Relaxed structures from a DFT study of these cases:
- solid W(C5H15N2Si)(NtBu)2Br (C5H15N2Si has SMILES CN(C)[N-][Si](C)(C)C); molecular crystal, 4 formula units per primitive cell, an ordered model of a disordered crystal
- gaseous W(C5H15N2Si)(NtBu)2Br (C5H15N2Si has SMILES CN(C)[N-][Si](C)(C)C); 4 formula units per primitive cell, an ordered model of a disordered crystal

They can include metastable forms, forms that only their symmetry keeps from distorting, and reference structures, such as a clean host or a free molecule. Many lattices were held, and may come from another functional.

The crystal (WSiC13H33N4Br), relaxed in rev-vdW-DF2 with the lattice free:
{"group": "P2_1/c", "cell": {"a": 14.744, "b": 10.215, "c": 14.395, "beta": 101.3}, "sites": [["Br", "4e", 0.1366, 0.1207, 0.216], ["C", "4e", 0.022, 0.6701, 0.5135], ["C", "4e", 0.0317, 0.707, 0.6825], ["C", "4e", 0.1171, 0.0175, 0.6039], ["C", "4e", 0.1631, 0.6211, 0.9288], ["C", "4e", 0.2395, 0.0234, 0.8636], ["C", "4e", 0.2543, 0.2244, 0.9667], ["C", "4e", 0.2754, 0.077, 0.9639], ["C", "4e", 0.3164, 0.583, 0.1033], ["C", "4e", 0.38, 0.0542, 0.993], ["C", "4e", 0.4074, 0.7093, 0.845], ["C", "4e", 0.4101, 0.5865, 0.7835], ["C", "4e", 0.4228, 0.0357, 0.3474], ["C", "4e", 0.4898, 0.5984, 0.7291], ["H", "4e", 0.0049, 0.199, 0.3344], ["H", "4e", 0.0068, 0.2314, 0.5049], ["H", "4e", 0.0189, 0.1296, 0.8122], ["H", "4e", 0.0359, 0.1026, 0.9856], ["H", "4e", 0.0427, 0.5005, 0.0773], ["H", "4e", 0.0615, 0.6377, 0.4605], ["H", "4e", 0.0805, 0.7158, 0.7502], ["H", "4e", 0.0882, 0.6216, 0.8998], ["H", "4e", 0.1289, 0.02, 0.6817], ["H", "4e", 0.1337, 0.1154, 0.5797], ["H", "4e", 0.1639, 0.0352, 0.8442], ["H", "4e", 0.1793, 0.2422, 0.9474], ["H", "4e", 0.1925, 0.5363, 0.8976], ["H", "4e", 0.193, 0.7107, 0.9041], ["H", "4e", 0.2558, 0.5815, 0.3597], ["H", "4e", 0.271, 0.0767, 0.8113], ["H", "4e", 0.2796, 0.2372, 0.5388], ["H", "4e", 0.2878, 0.2221, 0.4161], ["H", "4e", 0.3344, 0.5715, 0.1808], ["H", "4e", 0.3375, 0.0067, 0.5705], ["H", "4e", 0.3497, 0.7027, 0.8831], ["H", "4e", 0.357, 0.6654, 0.0833], ["H", "4e", 0.3658, 0.0423, 0.3864], ["H", "4e", 0.396, 0.5512, 0.4933], ["H", "4e", 0.398, 0.7019, 0.3008], ["H", "4e", 0.4056, 0.0927, 0.0648], ["H", "4e", 0.4168, 0.1038, 0.9433], ["H", "4e", 0.4225, 0.125, 0.3044], ["H", "4e", 0.4443, 0.1181, 0.7217], ["H", "4e", 0.4726, 0.719, 0.8975], ["H", "4e", 0.476, 0.6793, 0.6776], ["H", "4e", 0.4887, 0.0305, 0.3989], ["H", "4e", 0.4972, 0.5075, 0.6902], ["N", "4e", 0.0828, 0.6716, 0.608], ["N", "4e", 0.1692, 0.7391, 0.6154], ["N", "4e", 0.2267, 0.0123, 0.0288], ["N", "4e", 0.3237, 0.5727, 0.7177], ["Si", "4e", 0.1897, 0.6121, 0.0617], ["W", "4e", 0.2153, 0.5568, 0.6395]]}

A free molecule (1 Br, 13 C, 33 H, 4 N, 1 Si and 1 W atoms), relaxed in rev-vdW-DF2:
53
pbc="F F F"
H 3.466 1.118 -1.051
H 3.747 2.437 -2.223
H 3.075 0.873 -2.775
H 0.63 3.516 -0.368
H 2.297 3.993 -0.8
H 2.02 2.676 0.372
H 1.054 2.043 -3.805
H 1.737 3.618 -3.294
H 0.075 3.157 -2.815
H -4.374 0.219 -1.166
H -4.685 1.929 -0.74
H -3.495 1.517 -2.013
H -2.857 3.274 0.488
H -1.698 2.837 -0.804
H -1.309 2.475 0.899
H -4.136 1.411 1.719
H -3.842 -0.295 1.274
H -2.579 0.637 2.127
H 0.87 -4.338 -0.438
H 1.257 -3.149 -1.731
H -0.265 -4.082 -1.812
H -0.96 -3.765 1.18
H -2.077 -3.535 -0.207
H -1.821 -2.19 0.942
H 1.442 -4.087 2.076
H 2.683 -3.271 3.045
H 2.915 -3.462 1.29
H 3.342 -0.346 1.01
H 3.105 -0.14 2.768
H 2.092 0.766 1.617
H -0.494 -0.369 2.973
H 0.586 -1.17 4.139
H -0.642 -2.118 3.272
Br -0.75 -1.14 -3.456
N 0.792 1.008 -1.388
N -1.832 0.157 -0.421
N 0.623 -1.557 0.198
C 3.074 1.607 -1.955
C 1.645 3.139 -0.553
C 1.094 2.778 -2.987
C -3.909 1.208 -1.042
C -2.124 2.52 0.16
C -3.373 0.697 1.368
C 1.645 2.122 -1.707
C -2.791 1.145 0.015
C 0.45 -3.592 -1.136
C -1.34 -3.036 0.439
C 2.167 -3.257 2.071
C 2.587 -0.2 1.797
C 0.076 -1.291 3.169
N -0.247 -2.526 -0.404
Si 1.337 -1.591 1.805
W -0.284 -0.371 -1.124

A free molecule (1 Br, 13 C, 33 H, 4 N, 1 Si and 1 W atoms), relaxed in rev-vdW-DF2:
53
pbc="F F F"
H 2.304 2.529 -0.389
H 2.085 4.219 0.142
H 1.104 3.568 -1.206
H 0.35 2.197 2.833
H 1.657 3.377 2.528
H 1.838 1.682 1.992
H -1.044 4.234 -0.002
H -0.073 4.9 1.348
H -1.339 3.673 1.663
H -2.396 -3.036 1.981
H -2.944 -2.413 3.564
H -3.781 -1.915 2.064
H -2.539 0.056 4.169
H -3.405 0.529 2.675
H -1.753 1.129 2.971
H -0.535 -1.576 3.997
H -0.04 -2.181 2.388
H 0.229 -0.469 2.815
H -0.458 -1.444 -4.111
H -0.862 0.236 -3.603
H -2.165 -0.97 -3.802
H -0.749 -3.284 -2.421
H -2.425 -2.741 -2.066
H -1.222 -2.801 -0.744
H 2.046 -0.085 -4.028
H 3.621 -0.06 -3.201
H 2.367 1.131 -2.769
H 2.553 0.234 0.26
H 3.836 -0.909 -0.214
H 2.393 -1.49 0.663
H 1.731 -3.578 -1.56
H 3.169 -3.058 -2.472
H 1.581 -3.058 -3.26
Br -3.103 1.419 -1.483
N -0.211 1.731 0.224
N -1.71 -0.659 0.952
N 0.183 -0.742 -1.414
C 1.561 3.326 -0.234
C 1.121 2.509 2.112
C -0.559 3.993 0.955
C -2.802 -2.156 2.503
C -2.422 0.264 3.093
C -0.462 -1.318 2.928
C 0.479 2.871 0.762
C -1.845 -0.958 2.359
C -1.124 -0.822 -3.483
C -1.364 -2.599 -1.812
C 2.537 0.081 -3.056
C 2.747 -0.786 -0.106
C 2.097 -2.857 -2.308
N -1.003 -1.194 -2.068
Si 1.873 -1.08 -1.734
W -1.125 0.348 -0.393
